Relaxed surfaces of Ga2Te5 (I4/m)

Miller indices refer to the conventional cell with roughly a = 7.9 Å, c = 6.8 Å. A slab's termination, or an adsorbate's site, needn't be the most stable one. Unless it was free, the lattice is the bulk crystal's, which may come from another functional.

A (100) slab (8 Ga and 20 Te atoms), relaxed in r2SCAN+rVV10:
28
Lattice="6.8594 0 0 0 8.0056 0 0 0 29.2392" pbc="T T F"
Te 0 1.492 7.143
Te 3.43 6.626 7.227
Ga 1.676 0.118 8.534
Ga 5.184 0.118 8.534
Te 3.43 4.099 8.884
Te 0 6.588 9.956
Te 3.43 1.327 10.145
Te 0 2.675 11.111
Te 3.43 5.476 11.284
Te 0 0.034 12.522
Ga 1.69 3.955 12.675
Ga 5.17 3.955 12.675
Te 3.43 2.484 13.973
Te 0 5.397 14.106
Te 3.43 6.612 15.133
Te 0 1.519 15.266
Ga 1.74 0.048 16.564
Ga 5.119 0.048 16.564
Te 3.43 3.969 16.718
Te 0 6.532 17.955
Te 3.43 1.327 18.128
Te 0 2.676 19.094
Te 3.43 5.421 19.284
Te 0 7.91 20.355
Ga 1.754 3.884 20.705
Ga 5.106 3.884 20.705
Te 0 5.383 22.012
Te 3.43 2.511 22.096

A (110) slab (12 Ga and 30 Te atoms), relaxed in r2SCAN+rVV10:
42
Lattice="6.8594 0 0 0 11.3217 0 0 0 31.2425" pbc="T T F"
Te 0 0.013 7.643
Te 3.43 2.716 7.903
Te 0 8.618 8.017
Te 0 4.856 9.846
Te 3.43 6.473 9.799
Ga 1.807 2.92 9.89
Ga 5.052 2.92 9.89
Te 3.43 10.513 9.896
Ga 1.801 8.444 10.05
Ga 5.058 8.444 10.05
Te 0 0.9 10.256
Te 3.43 2.988 11.982
Te 0 8.57 11.994
Te 3.43 0.054 12.792
Te 0 5.691 12.805
Te 0 2.739 13.612
Te 3.43 8.43 13.606
Te 3.43 4.841 15.52
Ga 1.723 2.83 15.621
Ga 5.137 2.83 15.621
Ga 1.731 8.491 15.621
Ga 5.129 8.491 15.621
Te 0 10.498 15.552
Te 3.43 0.82 15.722
Te 0 6.484 15.69
Te 0 2.922 17.631
Te 3.43 8.552 17.636
Te 0 11.292 18.438
Te 3.43 5.607 18.451
Te 0 8.413 19.249
Te 3.43 2.673 19.261
Te 0 4.761 20.987
Ga 1.801 8.538 21.193
Ga 5.058 8.538 21.193
Te 3.43 6.469 21.347
Te 0 0.804 21.396
Ga 1.807 2.74 21.352
Ga 5.052 2.74 21.352
Te 3.43 10.51 21.444
Te 0 8.365 23.226
Te 3.43 2.945 23.34
Te 0 5.648 23.599

A (121) slab (8 Ga and 20 Te atoms), relaxed in r2SCAN+rVV10:
28
Lattice="6.6188 0 0 1.2871 10.4635 0 0 0 25.3687" pbc="T T F"
Te 4.204 6.832 7.328
Te 4.271 2.378 7.741
Te 7.013 9.436 7.912
Ga 1.826 7.352 8.026
Te 1.421 0.59 8.073
Te 0.779 5.006 8.451
Ga 3.435 4.69 8.598
Ga 4.993 2.165 10.209
Te 1.04 1.805 10.542
Te 2.493 7.844 11.018
Te 4.109 4.451 11.203
Te 6.596 6.066 11.18
Te 5.517 10.453 11.526
Ga 1.468 10.099 11.86
Ga 3.374 7.68 13.509
Te 5.943 7.327 13.842
Te 3.577 1.25 14.189
Te 6.064 2.866 14.165
Te 2.348 9.935 14.351
Te 2.514 5.511 14.827
Ga 5.181 5.152 15.16
Ga 6.738 2.626 16.771
Te 2.775 2.31 16.918
Te 2.134 6.726 17.295
Ga 3.016 10.427 17.342
Te 4.448 8.344 17.457
Te 5.902 4.938 17.627
Te 5.969 0.484 18.04

A (101) slab (6 Ga and 15 Te atoms), relaxed in r2SCAN+rVV10:
21
Lattice="6.6188 0 0 -1.7772 6.3757 0 0 0 28.1186" pbc="T T F"
Te 2.368 1.399 6.852
Te 4.11 5.085 7.835
Ga 4.323 0.745 8.299
Te 1.704 3.473 8.646
Te 5.8 2.209 9.88
Ga -1.57 6.158 10.084
Te 0.991 6.058 10.539
Te 4.249 4.958 12.316
Ga 0.228 4.828 12.782
Te 1.209 2.397 13.09
Te 5.332 0.977 14.059
Te 1.058 5.933 15.028
Ga 2.039 3.503 15.337
Te 4.637 3.372 15.803
Te 1.276 2.273 17.58
Ga 3.837 2.172 18.035
Te 3.087 6.121 18.239
Te 0.563 4.857 19.473
Ga -0.278 1.21 19.82
Te 4.776 3.246 20.284
Te 1.677 0.556 21.266
